Relaxed structures: Pna21 ZnCl2(010) on Immm CsS(101)

3 cells of ZnCl2(010) on 3 of CsS(101), with [100] along [11-1]; the film is strained by −0.7% and −1.8% in the plane and +1.8% along its normal. The learned potential PET-MAD placed the film on the substrate, for up to three pairs of terminations. DFT then relaxed up to 6 Å on each side of the interface, with the rest of the substrate held and the rest of the film rigid, and the same atoms of each slab alone.

The interface (60 Cl, 30 Cs, 30 S and 30 Zn atoms), relaxed in r2SCAN+rVV10:
150
Lattice="6.3054 0 0 0.1746 17.8952 0 0 0 53.76" pbc="T T F"
Cs 5.936 4.771 6.951
Cs 3.893 10.736 6.951
Cs 1.849 16.701 6.951
S 1.467 2.15 8.069
S 2.705 3.867 8.055
S 5.729 8.115 8.069
S 0.661 9.832 8.055
S 3.685 14.08 8.069
S 4.923 15.797 8.055
Cs 4.609 1.216 9.222
Cs 2.565 7.181 9.222
Cs 0.522 13.146 9.222
Cs 1.7 3.295 11.318
Cs 5.962 9.26 11.318
Cs 3.918 15.225 11.318
S 3.603 0.637 12.501
S 4.827 2.35 12.501
S 1.56 6.602 12.501
S 2.784 8.315 12.501
S 5.821 12.567 12.501
S 0.74 14.28 12.501
Cs 4.69 5.659 13.676
Cs 2.647 11.624 13.676
Cs 0.603 17.589 13.676
Cs 3.785 1.801 15.769
Cs 1.741 7.766 15.769
Cs 6.003 13.731 15.769
S 0.61 0.858 16.945
S 3.648 5.11 16.945
S 4.872 6.823 16.945
S 1.604 11.075 16.945
S 2.828 12.788 16.945
S 5.866 17.04 16.945
Cs 0.473 4.167 18.12
Cs 4.735 10.132 18.12
Cs 2.691 16.097 18.12
Cs 5.873 0.309 20.213
Cs 3.829 6.274 20.213
Cs 1.786 12.239 20.213
S 5.736 3.618 21.388
S 0.655 5.331 21.388
S 3.692 9.583 21.388
S 4.916 11.296 21.388
S 1.649 15.548 21.388
S 2.873 17.261 21.388
Cs 2.625 2.674 22.33
Cs 0.478 8.606 22.444
Cs 4.766 14.531 22.51
Cs 3.281 10.578 24.624
Cs 6.246 4.604 24.778
Cs 1.719 16.667 24.763
S 5.103 7.864 25.254
S 6.293 9.58 25.619
S 3.421 13.865 25.616
S 2.27 1.94 25.667
S 3.221 3.674 26.404
S 4.479 15.466 26.488
Cs 0.195 12.732 27.233
Cs 5.503 0.963 27.423
Cs 0.848 7.201 27.689
Zn 3.346 15.462 28.433
Cl 1.179 15.932 28.366
Zn 2.393 3.534 28.481
Cl 0.21 3.997 28.644
Cl 3.812 7.847 29.131
Cl 2.597 1.265 29.222
Cl 3.386 13.062 29.156
Cl 0.936 10.178 29.46
Zn 2.879 9.656 30.132
Cl 3.408 4.398 30.501
Cl 4.223 16.202 30.503
Zn 4.151 6.429 30.946
Zn 3.774 0.502 30.997
Cl 5.889 1.405 31.147
Cl 6.33 7.074 31.185
Zn 4.245 12.797 31.198
Cl 0.134 13.361 31.165
Cl 4.326 10.481 31.531
Cl 3.15 7.3 32.831
Zn 0.688 0.597 32.951
Cl 2.884 1.177 32.955
Cl 0.832 16.22 32.995
Cl 0.913 4.227 33.088
Zn 1.049 6.48 33.13
Cl 1.05 10.294 33.142
Zn 1.091 12.581 33.07
Cl 3.181 13.466 33.068
Cl 6.226 1.308 34.965
Zn 6.164 3.582 34.97
Cl 4.028 4.314 34.993
Cl 6.284 7.273 34.965
Zn 6.222 9.547 34.97
Cl 4.086 10.279 34.993
Cl 6.342 13.238 34.965
Zn 6.281 15.512 34.97
Cl 4.145 16.244 34.993
Cl 3.071 1.305 36.886
Zn 3.013 3.577 36.885
Cl 0.877 4.314 36.861
Cl 3.129 7.271 36.886
Zn 3.071 9.542 36.885
Cl 0.935 10.279 36.861
Cl 3.187 13.236 36.886
Zn 3.129 15.507 36.885
Cl 0.993 16.244 36.861
Zn 4.057 0.592 38.8
Cl 6.197 1.335 38.821
Cl 4.004 4.286 38.8
Zn 4.115 6.557 38.8
Cl 6.256 7.301 38.821
Cl 4.062 10.251 38.8
Zn 4.174 12.522 38.8
Cl 6.314 13.266 38.821
Cl 4.12 16.216 38.8
Zn 0.903 0.597 40.714
Cl 3.046 1.333 40.693
Cl 0.847 4.29 40.719
Zn 0.962 6.562 40.714
Cl 3.105 7.298 40.693
Cl 0.905 10.255 40.719
Zn 1.02 12.527 40.714
Cl 3.163 13.264 40.693
Cl 0.963 16.22 40.719
Cl 6.225 1.322 42.626
Zn 6.151 3.599 42.633
Cl 6.284 7.287 42.626
Zn 6.209 9.564 42.633
Cl 6.342 13.253 42.626
Zn 6.268 15.529 42.633
Cl 4.016 4.348 42.711
Cl 4.074 10.313 42.711
Cl 4.132 16.278 42.711
Cl 0.857 4.344 44.52
Cl 0.915 10.309 44.52
Cl 0.974 16.274 44.52
Cl 3.103 1.336 44.596
Zn 3.002 3.603 44.623
Cl 3.161 7.301 44.596
Zn 3.06 9.568 44.623
Cl 3.219 13.266 44.596
Zn 3.119 15.533 44.623
Zn 4.672 0.502 45.988
Zn 4.73 6.467 45.988
Zn 4.788 12.432 45.988
Cl 3.964 4.414 46.514
Cl 4.022 10.379 46.514
Cl 4.08 16.344 46.514
Cl 0.066 1.454 46.772
Cl 0.124 7.419 46.772
Cl 0.182 13.384 46.772

The strained slab of Pna21 ZnCl2(010) alone (60 Cl and 30 Zn atoms), relaxed in r2SCAN+rVV10:
90
Lattice="6.3054 0 0 0.1746 17.8952 0 0 0 32" pbc="T T F"
Cl 0.698 4.499 7.098
Cl 0.755 10.464 7.098
Cl 0.813 16.429 7.099
Cl 3.064 1.452 7.365
Cl 3.123 7.417 7.365
Cl 3.18 13.382 7.365
Zn 2.384 3.525 7.888
Zn 2.442 9.49 7.888
Zn 2.5 15.455 7.889
Zn 4.04 0.638 9.236
Zn 4.098 6.603 9.236
Zn 4.156 12.568 9.236
Cl 6.179 1.391 9.334
Cl 3.971 4.336 9.259
Cl 6.238 7.356 9.334
Cl 4.029 10.301 9.26
Cl 6.296 13.322 9.335
Cl 4.087 16.266 9.26
Cl 3.025 1.375 11.148
Cl 3.084 7.34 11.148
Cl 3.142 13.305 11.149
Zn 0.887 0.63 11.21
Cl 0.829 4.322 11.217
Zn 0.945 6.595 11.21
Cl 0.888 10.287 11.217
Zn 1.003 12.56 11.21
Cl 0.946 16.252 11.217
Cl 6.2 1.336 13.123
Zn 6.138 3.609 13.128
Cl 6.258 7.301 13.123
Zn 6.197 9.575 13.128
Cl 6.316 13.266 13.123
Zn 6.255 15.54 13.128
Cl 4.002 4.342 13.152
Cl 4.06 10.307 13.152
Cl 4.119 16.272 13.152
Cl 3.045 1.333 15.045
Zn 2.987 3.605 15.044
Cl 0.851 4.342 15.02
Cl 3.103 7.298 15.045
Zn 3.045 9.57 15.044
Cl 0.909 10.307 15.02
Cl 3.161 13.264 15.045
Zn 3.103 15.535 15.044
Cl 0.967 16.272 15.02
Zn 4.032 0.62 16.958
Cl 6.172 1.363 16.98
Cl 3.978 4.314 16.958
Zn 4.09 6.585 16.958
Cl 6.23 7.329 16.98
Cl 4.036 10.279 16.958
Zn 4.148 12.55 16.958
Cl 6.288 13.294 16.98
Cl 4.094 16.244 16.958
Zn 0.878 0.625 18.872
Cl 3.021 1.361 18.852
Cl 0.821 4.318 18.878
Zn 0.936 6.59 18.872
Cl 3.079 7.326 18.852
Cl 0.879 10.283 18.878
Zn 0.994 12.555 18.872
Cl 3.137 13.291 18.852
Cl 0.937 16.248 18.878
Cl 6.2 1.35 20.784
Zn 6.125 3.627 20.791
Cl 6.258 7.315 20.784
Zn 6.183 9.592 20.791
Cl 6.316 13.28 20.784
Zn 6.242 15.557 20.791
Cl 3.99 4.376 20.87
Cl 4.048 10.341 20.87
Cl 4.106 16.306 20.87
Cl 0.831 4.372 22.678
Cl 0.89 10.337 22.678
Cl 0.948 16.302 22.678
Cl 3.077 1.364 22.754
Zn 2.976 3.63 22.782
Cl 3.135 7.329 22.754
Zn 3.035 9.595 22.782
Cl 3.193 13.294 22.754
Zn 3.093 15.56 22.782
Zn 4.646 0.53 24.146
Zn 4.704 6.495 24.146
Zn 4.762 12.46 24.146
Cl 3.938 4.442 24.672
Cl 3.996 10.407 24.672
Cl 4.054 16.372 24.672
Cl 0.04 1.482 24.93
Cl 0.098 7.447 24.93
Cl 0.156 13.412 24.93

The interface (60 Cl, 30 Cs, 30 S and 30 Zn atoms), relaxed in r2SCAN+rVV10:
150
Lattice="6.3054 0 0 0.1746 17.8952 0 0 0 53.76" pbc="T T F"
Cs 5.936 4.771 6.763
Cs 3.893 10.736 6.763
Cs 1.849 16.701 6.763
S 1.467 2.15 7.882
S 2.705 3.867 7.867
S 5.729 8.115 7.882
S 0.661 9.832 7.867
S 3.685 14.08 7.882
S 4.923 15.797 7.867
Cs 4.609 1.216 9.034
Cs 2.565 7.181 9.034
Cs 0.522 13.146 9.034
Cs 1.7 3.295 11.13
Cs 5.962 9.26 11.13
Cs 3.918 15.225 11.13
S 3.603 0.637 12.313
S 4.827 2.35 12.313
S 1.56 6.602 12.313
S 2.784 8.315 12.313
S 5.821 12.567 12.313
S 0.74 14.28 12.313
Cs 4.69 5.659 13.488
Cs 2.647 11.624 13.488
Cs 0.603 17.589 13.488
Cs 3.785 1.801 15.581
Cs 1.741 7.766 15.581
Cs 6.003 13.731 15.581
S 0.61 0.858 16.757
S 3.648 5.11 16.757
S 4.872 6.823 16.757
S 1.604 11.075 16.757
S 2.828 12.788 16.757
S 5.866 17.04 16.757
Cs 0.473 4.167 17.932
Cs 4.735 10.132 17.932
Cs 2.691 16.097 17.932
Cs 5.873 0.309 20.025
Cs 3.829 6.274 20.025
Cs 1.786 12.239 20.025
S 5.736 3.618 21.201
S 0.655 5.331 21.201
S 3.692 9.583 21.201
S 4.916 11.296 21.201
S 1.649 15.548 21.201
S 2.873 17.261 21.201
Cs 4.806 14.598 21.894
Cs 0.549 8.621 22.2
Cs 2.566 2.664 22.305
Cs 1.732 17.035 24.438
Cs 3.974 10.707 24.639
Cs 5.777 4.716 24.803
S 4.896 15.933 24.912
S 3.736 14.183 25.022
S 6.162 8.145 25.524
S 2.412 3.333 25.738
Cs 0.612 13.436 25.741
S 0.831 9.85 26.263
S 0.973 2.293 26.881
Cs 3.042 6.762 27.343
Cs 4.073 0.261 27.465
Cl 1.118 16.182 27.904
Cl 6.352 5.828 28.364
Zn 0.201 10.16 28.398
Zn 0.277 3.625 28.577
Cl 4.242 9.689 28.696
Cl 4.199 3.21 29.037
Cl 0.47 12.467 28.961
Cl 4.222 15.032 29.174
Zn 0.197 14.743 29.316
Cl 1.103 9.169 30.283
Zn 3.175 9.99 30.715
Cl 0.975 3.152 30.763
Zn 3.104 3.86 30.896
Cl 3.146 6.165 30.939
Cl 3.156 0.174 30.971
Cl 3.251 12.24 31.005
Zn 3.223 15.78 31.069
Cl 1.079 15.128 31.358
Cl 4.066 9.172 32.633
Zn 4.159 6.899 32.839
Cl 6.27 0.234 32.892
Zn 4.13 0.966 32.882
Cl 4.049 3.223 32.858
Cl 6.318 6.215 32.877
Cl 6.399 12.044 32.924
Zn 4.294 12.858 32.908
Cl 4.283 15.134 32.963
Cl 3.117 0.205 34.762
Zn 0.981 0.942 34.786
Cl 0.923 3.214 34.787
Cl 3.175 6.17 34.762
Zn 1.039 6.907 34.786
Cl 0.981 9.179 34.787
Cl 3.233 12.136 34.762
Zn 1.097 12.872 34.786
Cl 1.039 15.144 34.787
Cl 6.295 0.233 36.7
Cl 4.102 3.184 36.722
Zn 6.242 3.927 36.7
Cl 6.353 6.199 36.7
Cl 4.16 9.149 36.722
Zn 6.3 9.892 36.7
Cl 6.412 12.164 36.7
Cl 4.218 15.114 36.722
Zn 6.358 15.857 36.7
Cl 3.147 0.229 38.62
Cl 0.947 3.186 38.594
Zn 3.09 3.923 38.614
Cl 3.205 6.194 38.62
Cl 1.005 9.151 38.594
Zn 3.148 9.888 38.614
Cl 3.263 12.159 38.62
Cl 1.063 15.116 38.594
Zn 3.207 15.853 38.614
Zn 4.135 0.938 40.535
Cl 4.073 3.212 40.53
Zn 4.193 6.903 40.535
Cl 4.132 9.177 40.53
Zn 4.251 12.868 40.535
Cl 4.19 15.142 40.53
Cl 6.271 0.205 40.558
Cl 6.329 6.17 40.558
Cl 6.387 12.135 40.558
Cl 3.12 0.203 42.427
Cl 3.178 6.168 42.427
Cl 3.236 12.133 42.427
Zn 0.971 0.933 42.458
Cl 0.857 3.205 42.506
Zn 1.029 6.898 42.458
Cl 0.916 9.17 42.506
Zn 1.087 12.863 42.458
Cl 0.974 15.135 42.506
Cl 0.044 0.219 44.399
Zn 6.127 3.913 44.413
Cl 0.102 6.184 44.399
Zn 6.185 9.878 44.413
Cl 0.16 12.149 44.399
Zn 6.243 15.843 44.413
Cl 4.015 3.153 44.461
Cl 4.074 9.118 44.461
Cl 4.132 15.084 44.461
Zn 2.864 4.369 45.995
Zn 2.923 10.334 45.995
Zn 2.981 16.299 45.995
Cl 0.947 3.261 46.289
Cl 1.005 9.226 46.289
Cl 1.064 15.192 46.289
Cl 3.6 0.14 46.877
Cl 3.658 6.105 46.877
Cl 3.716 12.07 46.877

The strained slab of Pna21 ZnCl2(010) alone (60 Cl and 30 Zn atoms), relaxed in r2SCAN+rVV10:
90
Lattice="6.3054 0 0 0.1746 17.8952 0 0 0 33.6" pbc="T T F"
Cl 1.173 15.838 7.108
Cl 0.305 6.27 8.206
Cl 0.488 12.342 8.204
Cl 4.02 3.303 8.621
Cl 4.116 9.386 8.646
Zn 6.435 14.784 8.63
Cl 4.165 14.861 8.682
Zn 5.895 4.456 8.987
Zn 5.911 10.61 9.125
Cl 0.768 3.134 10.397
Cl 0.826 9.245 10.45
Cl 3.108 0.136 10.509
Zn 2.89 3.875 10.52
Zn 3.131 15.742 10.461
Cl 3.148 6.159 10.56
Zn 2.978 9.873 10.58
Cl 3.34 12.123 10.593
Cl 0.999 15.035 10.743
Zn 4.028 0.836 12.448
Cl 3.904 3.134 12.408
Cl 6.207 0.201 12.523
Cl 6.272 6.152 12.51
Zn 4.109 6.836 12.49
Cl 3.991 9.116 12.454
Cl 4.135 15.151 12.472
Cl 6.312 12.062 12.555
Zn 4.2 12.915 12.554
Cl 3.051 0.174 14.396
Zn 0.915 0.911 14.42
Cl 0.857 3.182 14.422
Cl 3.109 6.139 14.396
Zn 0.973 6.876 14.42
Cl 0.915 9.147 14.422
Cl 3.167 12.104 14.396
Zn 1.031 12.841 14.42
Cl 0.973 15.113 14.422
Cl 6.229 0.202 16.335
Zn 6.176 3.896 16.335
Cl 6.287 6.167 16.335
Zn 6.234 9.861 16.335
Cl 6.346 12.132 16.335
Zn 6.292 15.826 16.335
Cl 4.035 3.152 16.357
Cl 4.094 9.117 16.357
Cl 4.152 15.082 16.357
Cl 0.881 3.154 18.229
Zn 3.024 3.891 18.249
Cl 0.939 9.12 18.229
Zn 3.082 9.856 18.249
Cl 0.997 15.085 18.229
Zn 3.14 15.821 18.249
Cl 3.081 0.198 18.255
Cl 3.139 6.163 18.255
Cl 3.197 12.128 18.255
Cl 6.205 0.174 20.193
Zn 4.069 0.906 20.169
Cl 4.007 3.18 20.165
Cl 6.263 6.139 20.193
Zn 4.127 6.871 20.169
Cl 4.066 9.145 20.165
Cl 6.321 12.104 20.193
Zn 4.185 12.836 20.169
Cl 4.124 15.11 20.165
Cl 3.053 0.172 22.062
Zn 0.904 0.902 22.093
Cl 0.791 3.173 22.14
Cl 3.112 6.137 22.062
Zn 0.963 6.867 22.093
Cl 0.85 9.139 22.14
Cl 3.17 12.102 22.062
Zn 1.021 12.832 22.093
Cl 0.908 15.104 22.14
Cl 6.283 0.188 24.033
Zn 6.061 3.881 24.047
Cl 6.341 6.153 24.033
Zn 6.119 9.847 24.047
Cl 6.4 12.118 24.033
Zn 6.177 15.812 24.047
Cl 3.949 3.122 24.096
Cl 4.007 9.087 24.096
Cl 4.066 15.052 24.096
Zn 2.798 4.338 25.63
Zn 2.856 10.303 25.63
Zn 2.915 16.268 25.63
Cl 0.881 3.23 25.924
Cl 0.939 9.195 25.924
Cl 0.998 15.16 25.924
Cl 3.534 0.109 26.512
Cl 3.592 6.074 26.512
Cl 3.65 12.039 26.512
